Relaxed structures from a DFT study of these cases:
- bulk wurtzite AlN; stress-free
- bulk fcc Al; stress-free
- a shorted capacitor of wurtzite AlN (0001) between Al(001) electrodes; 8 cation planes thick, fcc Al strained to fit the film, abrupt single-domain model

They can include metastable forms, forms that only their symmetry keeps from distorting, and reference structures, such as a clean host or a free molecule. Many lattices were held, and may come from another functional. Learned potentials proposed many of the starting structures, and made any amorphous part.

A periodic stack of film and electrode (96 Al and 56 N atoms), relaxed in r2SCAN+rVV10 with its third lattice vector free:
152
Lattice="0 5.3705 0 -10.8524 2.6853 0 -0.1465 1.8797 31.3245" pbc="T T T"
N -7.804 2.764 1.814
N -4.709 2.765 1.823
N -1.597 2.763 1.757
N -9.343 5.448 1.814
N -6.251 5.452 1.816
N -3.154 5.456 1.818
N -0.044 5.452 1.808
Al -1.598 0.984 2.382
Al -9.35 3.659 2.406
Al -6.254 3.662 2.407
Al -3.143 3.656 2.379
Al -0.055 3.655 2.379
Al -7.799 6.347 2.408
Al -4.702 6.347 2.41
N -1.599 0.979 4.283
N -9.352 3.66 4.298
N -6.253 3.662 4.301
N -3.146 3.658 4.282
N -0.053 3.659 4.281
N -7.802 6.347 4.301
N -4.702 6.345 4.302
Al -7.803 2.766 4.889
Al -4.698 2.768 4.88
Al -1.6 2.765 4.879
Al -3.148 5.449 4.875
Al -0.053 5.449 4.876
Al -9.356 5.452 4.882
Al -6.252 5.451 4.89
N -7.803 2.765 6.783
N -4.701 2.766 6.778
N -1.601 2.764 6.776
N -3.15 5.449 6.773
N -0.052 5.449 6.774
N -9.355 5.451 6.778
N -6.253 5.451 6.784
Al -1.602 0.974 7.366
Al -9.355 3.66 7.367
Al -6.251 3.659 7.37
Al -3.151 3.66 7.367
Al -0.052 3.66 7.368
Al -7.804 6.345 7.37
Al -4.7 6.345 7.367
N -1.603 0.974 9.261
N -9.356 3.66 9.262
N -6.254 3.659 9.264
N -3.153 3.66 9.262
N -0.054 3.66 9.263
N -7.805 6.344 9.265
N -4.702 6.345 9.262
Al -7.805 2.765 9.85
Al -4.703 2.764 9.851
Al -1.604 2.764 9.851
Al -9.356 5.45 9.852
Al -6.254 5.449 9.85
Al -3.153 5.449 9.852
Al -0.054 5.45 9.851
N -7.806 2.765 11.746
N -4.705 2.764 11.746
N -1.606 2.764 11.746
N -9.357 5.45 11.747
N -6.255 5.449 11.747
N -3.155 5.449 11.748
N -0.056 5.449 11.747
Al -9.357 3.659 12.335
Al -6.255 3.658 12.336
Al -3.155 3.658 12.338
Al -10.909 6.344 12.336
Al -7.806 6.345 12.333
Al -4.705 6.346 12.336
Al -1.606 6.345 12.337
N -9.358 3.659 14.229
N -6.256 3.658 14.231
N -3.156 3.659 14.234
N -10.91 6.344 14.231
N -7.806 6.346 14.227
N -4.705 6.348 14.23
N -1.607 6.347 14.232
Al -4.706 2.766 14.827
Al -1.606 2.766 14.827
Al -6.255 5.45 14.811
Al -3.156 5.45 14.816
Al -9.357 5.451 14.813
Al -10.909 8.135 14.816
Al -7.808 8.135 14.817
N -4.704 2.767 16.732
N -1.604 2.766 16.729
N -9.353 5.453 16.707
N -6.251 5.45 16.701
N -3.155 5.453 16.708
N -10.909 8.137 16.71
N -7.809 8.135 16.716
Al -9.355 3.663 17.328
Al -6.257 3.668 17.345
Al -10.903 6.347 17.341
Al -7.801 6.336 17.314
Al -4.705 6.334 17.32
Al -1.603 6.336 17.326
Al -3.152 3.673 17.358
Al -7.369 4.305 19.827
Al -4.644 4.271 19.843
Al -1.942 4.295 19.849
Al -10.089 4.288 19.874
Al -4.615 6.942 19.947
Al -10.074 6.974 19.875
Al -7.323 6.977 19.897
Al -1.932 6.964 19.939
Al -5.997 2.942 21.923
Al -0.574 2.962 21.926
Al -8.695 5.635 21.868
Al -5.991 5.607 21.903
Al -0.579 5.632 21.918
Al -8.7 8.318 21.868
Al -3.276 2.957 21.973
Al -3.276 5.615 21.95
Al -10.014 4.325 23.926
Al -7.376 4.268 24.004
Al -4.666 4.276 24.036
Al -10.01 6.973 23.962
Al -7.381 6.975 24.011
Al -4.696 7.002 23.994
Al -1.9 4.296 24.083
Al -1.924 7.006 24.08
Al -3.415 5.684 25.939
Al -0.214 5.668 25.943
Al -6.166 5.615 26.012
Al -0.352 2.912 26.099
Al -3.442 2.927 26.197
Al -6.201 8.299 26.259
Al -8.673 4.238 26.517
Al -8.676 6.914 26.524
Al -1.815 4.578 27.565
Al -4.854 2.921 28.715
Al -6.441 5.542 28.718
Al -9.569 5.579 28.733
Al -7.78 8.247 28.74
Al -10.665 8.39 28.739
Al -1.75 2.354 28.755
Al -3.721 5.733 28.787
N -1.748 2.809 30.636
N -0.157 5.539 30.643
N -9.492 5.55 30.65
N -6.415 5.549 30.664
N -3.332 5.547 30.672
N -7.934 8.233 30.655
N -4.85 8.239 30.661
Al -1.747 4.635 31.147
Al -0.188 1.956 31.243
Al -7.95 4.651 31.243
Al -9.479 7.33 31.248
Al -6.389 7.334 31.244
Al -4.867 4.646 31.255
Al -3.308 7.334 31.255
